Relaxed structures: Fd-3m Si(110) on Pnma CaZrO3(010)

3 cells of Si(110) on 2 of CaZrO3(010), with [001] along [001]; the film is strained by +2.6% and +0.1% in the plane and −0.8% along its normal. The learned potential PET-MAD placed the film on the substrate, for up to three pairs of terminations. DFT then relaxed up to 6 Å on each side of the interface, with the rest of the substrate held and the rest of the film rigid, and the same atoms of each slab alone.

The interface (Ca20H6O60Si72Zr20), relaxed in r2SCAN+rVV10:
178
Lattice="5.572 0 0 0 11.5311 0 0 0 56" pbc="T T F"
O 3.321 2.58 6.769
O 5.037 5.459 6.769
O 3.321 8.345 6.769
O 5.037 11.225 6.769
Ca 2.929 0.346 6.948
Ca 5.432 3.229 6.949
Ca 2.929 6.112 6.948
Ca 5.432 8.995 6.949
O 1.045 1.763 8.289
O 1.741 4.645 8.287
O 1.045 7.529 8.289
O 1.741 10.41 8.287
Zr 0.021 0.01 8.705
Zr 2.767 2.892 8.705
Zr 0.021 5.776 8.705
Zr 2.767 8.657 8.705
O 3.823 1.065 9.128
O 4.538 3.946 9.125
O 3.823 6.83 9.128
O 4.538 9.712 9.125
O 0.596 0.247 10.747
O 2.19 3.131 10.747
O 0.596 6.013 10.747
O 2.19 8.896 10.747
Ca 5.514 2.579 10.753
Ca 2.843 5.461 10.753
Ca 5.514 8.345 10.753
Ca 2.843 11.227 10.753
O 3.882 1.151 12.277
O 4.475 4.034 12.277
O 3.882 6.916 12.277
O 4.475 9.799 12.277
Zr 0 0 12.731
Zr 2.786 2.883 12.731
Zr 0 5.766 12.731
Zr 2.786 8.648 12.731
O 1.096 1.732 13.185
O 1.69 4.615 13.185
O 1.096 7.497 13.185
O 1.69 10.38 13.185
Ca 2.711 0.302 14.731
O 3.383 2.644 14.731
Ca 0.075 3.185 14.731
O 4.975 5.527 14.731
Ca 2.711 6.067 14.731
O 3.383 8.409 14.731
Ca 0.075 8.95 14.731
O 4.975 11.292 14.731
O 1.096 1.732 16.276
O 1.69 4.615 16.276
O 1.096 7.497 16.276
O 1.69 10.38 16.276
Zr 0 0 16.73
Zr 2.786 2.883 16.73
Zr 0 5.766 16.73
Zr 2.786 8.648 16.73
O 3.882 1.151 17.185
O 4.475 4.034 17.185
O 3.882 6.916 17.185
O 4.475 9.799 17.185
O 0.597 0.239 18.73
Ca 5.497 2.581 18.73
O 2.189 3.122 18.73
Ca 2.861 5.464 18.73
O 0.597 6.004 18.73
Ca 5.497 8.346 18.73
O 2.189 8.887 18.73
Ca 2.861 11.229 18.73
O 3.882 1.137 20.227
O 4.501 4.005 20.331
O 3.884 6.929 20.28
O 4.479 9.806 20.294
Zr 2.778 2.864 20.715
Zr 0.022 5.762 20.724
Zr 2.79 8.658 20.718
Zr 5.542 0.016 20.751
O 1.745 4.646 21.041
O 1.121 7.522 21.105
O 1.079 1.724 21.162
O 1.657 10.369 21.198
Ca 2.76 6.093 22.585
Ca 2.619 0.243 22.746
O 3.397 2.479 22.683
Ca 0.016 3.169 22.692
O 5.029 5.698 22.703
Ca 0.089 8.908 22.665
O 3.43 8.435 22.795
O 4.923 11.32 22.846
O 1.639 4.504 23.775
O 1.256 7.306 24.016
O 1.217 1.606 24.159
O 1.423 10.174 24.219
Zr 2.781 3.087 24.577
O 4.519 4.054 24.662
Zr 0.16 5.672 24.701
Zr 2.618 8.667 24.711
Zr 5.571 0.167 24.838
O 4.064 6.724 25.521
O 4.114 1.507 25.642
O 4.117 10.071 25.593
Si 2.076 4.255 27
Si 3.394 6.273 27.043
Si 1.776 0.245 27.13
Si 3.36 1.965 27.144
Si 1.955 8.082 27.247
Si 3.38 10.044 27.168
Si 0.689 4.178 28.918
Si 4.867 6.105 28.896
Si 4.838 2.26 28.971
Si 4.797 9.974 29.041
Si 0.605 0.33 29.118
Si 0.589 8.062 29.092
Si 3.438 6.089 30.839
Si 2.047 0.359 30.947
Si 3.421 2.289 30.884
Si 2.014 4.188 30.882
Si 2.036 8.011 30.93
Si 3.382 9.946 30.919
Si 0.621 0.332 32.806
Si 4.806 2.253 32.806
Si 0.621 4.176 32.806
Si 4.806 6.097 32.806
Si 0.621 8.019 32.806
Si 4.806 9.941 32.806
Si 2.021 0.332 34.712
Si 3.407 2.254 34.711
Si 2.021 4.175 34.712
Si 3.407 6.098 34.711
Si 2.021 8.019 34.712
Si 3.407 9.941 34.711
Si 0.621 0.332 36.617
Si 4.806 2.253 36.617
Si 0.621 4.176 36.617
Si 4.806 6.097 36.617
Si 0.621 8.019 36.617
Si 4.806 9.941 36.617
Si 2.021 0.332 38.523
Si 3.407 2.254 38.522
Si 2.021 4.175 38.523
Si 3.407 6.098 38.522
Si 2.021 8.019 38.523
Si 3.407 9.941 38.522
Si 0.621 0.332 40.428
Si 4.806 2.253 40.428
Si 0.621 4.176 40.428
Si 4.806 6.097 40.428
Si 0.621 8.019 40.428
Si 4.806 9.941 40.428
Si 2.021 0.332 42.334
Si 3.407 2.254 42.333
Si 2.021 4.175 42.334
Si 3.407 6.098 42.333
Si 2.021 8.019 42.334
Si 3.407 9.941 42.333
Si 0.618 0.336 44.231
Si 4.808 2.258 44.231
Si 0.618 4.18 44.231
Si 4.808 6.102 44.231
Si 0.618 8.024 44.231
Si 4.808 9.945 44.231
Si 2.026 0.339 46.126
Si 3.4 2.261 46.126
Si 2.026 4.182 46.126
Si 3.4 6.105 46.126
Si 2.026 8.026 46.126
Si 3.4 9.949 46.126
Si 0.599 0.344 47.993
Si 4.825 2.264 47.994
Si 0.599 4.188 47.993
Si 4.825 6.108 47.994
Si 0.599 8.032 47.993
Si 4.825 9.952 47.994
H 1.423 0.346 49.24
H 4.003 2.265 49.243
H 1.423 4.189 49.24
H 4.003 6.109 49.243
H 1.423 8.033 49.24
H 4.003 9.953 49.243

The strained slab of Fd-3m Si(110) alone (H6Si72), relaxed in r2SCAN+rVV10:
78
Lattice="5.572 0 0 0 11.5311 0 0 0 35.84" pbc="T T F"
Si 1.896 0.305 6.792
Si 1.896 4.149 6.792
Si 1.896 7.993 6.792
Si 3.021 2.227 7.456
Si 3.021 6.071 7.456
Si 3.021 9.915 7.456
Si 0.625 0.304 8.79
Si 4.855 2.226 8.834
Si 0.626 4.148 8.79
Si 4.855 6.07 8.834
Si 0.625 7.992 8.79
Si 4.855 9.913 8.833
Si 1.986 0.303 10.714
Si 3.37 2.225 10.718
Si 1.987 4.147 10.714
Si 3.369 6.07 10.718
Si 1.986 7.992 10.714
Si 3.37 9.913 10.717
Si 0.595 0.303 12.625
Si 4.781 2.225 12.626
Si 0.595 4.147 12.625
Si 4.781 6.068 12.626
Si 0.595 7.991 12.625
Si 4.781 9.912 12.626
Si 1.995 0.303 14.531
Si 3.381 2.225 14.531
Si 1.995 4.147 14.531
Si 3.381 6.069 14.531
Si 1.995 7.99 14.531
Si 3.381 9.912 14.531
Si 0.595 0.303 16.436
Si 4.781 2.225 16.437
Si 0.595 4.147 16.436
Si 4.781 6.068 16.437
Si 0.595 7.991 16.436
Si 4.781 9.912 16.437
Si 1.995 0.303 18.342
Si 3.381 2.225 18.342
Si 1.995 4.147 18.342
Si 3.381 6.069 18.342
Si 1.995 7.99 18.342
Si 3.381 9.912 18.342
Si 0.595 0.303 20.247
Si 4.781 2.225 20.248
Si 0.595 4.147 20.247
Si 4.781 6.068 20.248
Si 0.595 7.991 20.247
Si 4.781 9.912 20.248
Si 1.995 0.303 22.153
Si 3.381 2.225 22.153
Si 1.995 4.147 22.153
Si 3.381 6.069 22.153
Si 1.995 7.99 22.153
Si 3.381 9.912 22.153
Si 0.592 0.307 24.05
Si 4.782 2.229 24.051
Si 0.592 4.151 24.05
Si 4.782 6.073 24.051
Si 0.592 7.995 24.05
Si 4.782 9.917 24.051
Si 2 0.31 25.945
Si 3.374 2.233 25.945
Si 2 4.154 25.945
Si 3.374 6.076 25.945
Si 2 7.997 25.945
Si 3.374 9.92 25.945
Si 0.573 0.316 27.813
Si 4.8 2.236 27.813
Si 0.573 4.159 27.813
Si 4.8 6.08 27.813
Si 0.573 8.003 27.813
Si 4.8 9.923 27.813
H 1.398 0.317 29.06
H 3.977 2.237 29.062
H 1.398 4.161 29.06
H 3.977 6.08 29.062
H 1.398 8.004 29.06
H 3.977 9.924 29.062

The interface (Ca20H6O60Si72Zr20), relaxed in r2SCAN+rVV10:
178
Lattice="5.572 0 0 0 11.5311 0 0 0 56" pbc="T T F"
O 3.847 1.101 6.575
O 4.512 3.982 6.573
O 3.847 6.866 6.575
O 4.512 9.748 6.573
Zr 5.446 0.007 6.998
Zr 2.91 2.891 6.998
Zr 5.446 5.772 6.998
Zr 2.91 8.656 6.998
O 1.19 1.575 7.354
O 1.596 4.459 7.354
O 1.19 7.341 7.354
O 1.596 10.224 7.354
Ca 2.647 0.253 8.793
Ca 0.138 3.136 8.795
Ca 2.647 6.018 8.793
Ca 0.138 8.901 8.795
O 3.409 2.646 8.91
O 4.949 5.529 8.91
O 3.409 8.411 8.91
O 4.949 11.294 8.91
O 1.104 1.714 10.434
O 1.682 4.597 10.434
O 1.104 7.48 10.434
O 1.682 10.362 10.434
Zr 2.782 2.864 10.918
Zr 0.004 5.747 10.919
Zr 2.782 8.63 10.918
Zr 0.004 11.513 10.919
O 3.882 1.151 11.362
O 4.475 4.034 11.362
O 3.882 6.916 11.362
O 4.475 9.799 11.362
O 0.597 0.239 12.907
Ca 5.497 2.581 12.907
O 2.189 3.122 12.907
Ca 2.861 5.464 12.907
O 0.597 6.004 12.907
Ca 5.497 8.346 12.907
O 2.189 8.887 12.907
Ca 2.861 11.229 12.907
O 3.882 1.151 14.453
O 4.475 4.034 14.453
O 3.882 6.916 14.453
O 4.475 9.799 14.453
Zr 0 0 14.907
Zr 2.786 2.883 14.907
Zr 0 5.766 14.907
Zr 2.786 8.648 14.907
O 1.096 1.732 15.361
O 1.69 4.615 15.361
O 1.096 7.497 15.361
O 1.69 10.38 15.361
Ca 2.711 0.302 16.907
O 3.383 2.644 16.907
Ca 0.075 3.185 16.907
O 4.975 5.527 16.907
Ca 2.711 6.067 16.907
O 3.383 8.409 16.907
Ca 0.075 8.95 16.907
O 4.975 11.292 16.907
O 1.096 1.732 18.452
O 1.69 4.615 18.452
O 1.096 7.497 18.452
O 1.69 10.38 18.452
Zr 0 0 18.906
Zr 2.786 2.883 18.906
Zr 0 5.766 18.906
Zr 2.786 8.648 18.906
O 3.882 1.151 19.361
O 4.475 4.034 19.361
O 3.882 6.916 19.361
O 4.475 9.799 19.361
O 0.625 0.248 20.886
Ca 5.491 2.592 20.94
O 2.182 3.175 20.898
Ca 2.889 5.457 20.883
O 0.611 5.981 20.947
Ca 5.505 8.374 20.883
O 2.18 8.872 20.878
Ca 2.873 11.216 20.906
O 3.876 1.132 22.429
O 3.901 6.886 22.413
O 4.505 9.806 22.437
O 4.463 4.07 22.554
Zr 0.032 0.012 22.848
Zr 0.018 5.796 22.864
Zr 2.816 8.656 22.947
Zr 2.74 2.897 22.989
O 1.013 1.778 23.281
O 1.722 10.41 23.332
O 1.09 7.474 23.398
O 1.594 4.625 23.551
Ca 5.457 3.188 24.741
Ca 2.895 0.32 24.838
O 3.372 2.5 24.796
O 3.475 8.351 24.762
Ca 0.012 8.934 24.79
O 5.079 11.297 24.928
Ca 2.666 6.239 25
O 4.769 5.434 25.407
Si 0.471 11.377 26.391
Si 5.191 5.555 27.055
Si 1.005 7.461 27.224
Si 0.74 3.522 27.512
Si 5.219 1.534 27.766
Si 0.046 9.579 27.825
Si 3.317 1.348 29.049
Si 3.707 5.362 28.971
Si 1.938 10.871 29.039
Si 2.333 7.258 29.12
Si 3.662 9.232 29.137
Si 2.32 3.459 29.161
Si 4.948 1.458 30.922
Si 0.8 3.413 30.999
Si 5.037 5.36 30.962
Si 0.874 7.274 30.995
Si 5.004 9.17 31.068
Si 0.78 11.084 31.06
Si 3.606 1.501 32.918
Si 2.219 3.422 32.918
Si 3.606 5.344 32.918
Si 2.219 7.266 32.918
Si 3.606 9.188 32.918
Si 2.219 11.11 32.918
Si 5.005 1.5 34.824
Si 0.82 3.423 34.823
Si 5.005 5.344 34.824
Si 0.82 7.266 34.823
Si 5.005 9.188 34.824
Si 0.82 11.11 34.823
Si 3.606 1.501 36.729
Si 2.219 3.422 36.729
Si 3.606 5.344 36.729
Si 2.219 7.266 36.729
Si 3.606 9.188 36.729
Si 2.219 11.11 36.729
Si 5.005 1.5 38.635
Si 0.82 3.423 38.634
Si 5.005 5.344 38.635
Si 0.82 7.266 38.634
Si 5.005 9.188 38.635
Si 0.82 11.11 38.634
Si 3.606 1.501 40.54
Si 2.219 3.422 40.54
Si 3.606 5.344 40.54
Si 2.219 7.266 40.54
Si 3.606 9.188 40.54
Si 2.219 11.11 40.54
Si 5.005 1.5 42.445
Si 0.82 3.423 42.445
Si 5.005 5.344 42.445
Si 0.82 7.266 42.445
Si 5.005 9.188 42.445
Si 0.82 11.11 42.445
Si 3.603 1.505 44.343
Si 2.22 3.427 44.343
Si 3.603 5.349 44.343
Si 2.22 7.271 44.343
Si 3.603 9.192 44.343
Si 2.22 11.114 44.343
Si 5.011 1.508 46.238
Si 0.813 3.43 46.238
Si 5.011 5.351 46.238
Si 0.813 7.274 46.238
Si 5.011 9.195 46.238
Si 0.813 11.117 46.238
Si 3.584 1.513 48.105
Si 2.238 3.433 48.105
Si 3.584 5.357 48.105
Si 2.238 7.277 48.105
Si 3.584 9.2 48.105
Si 2.238 11.121 48.105
H 4.408 1.514 49.352
H 1.416 3.434 49.355
H 4.408 5.358 49.352
H 1.416 7.278 49.355
H 4.408 9.202 49.352
H 1.416 11.121 49.355
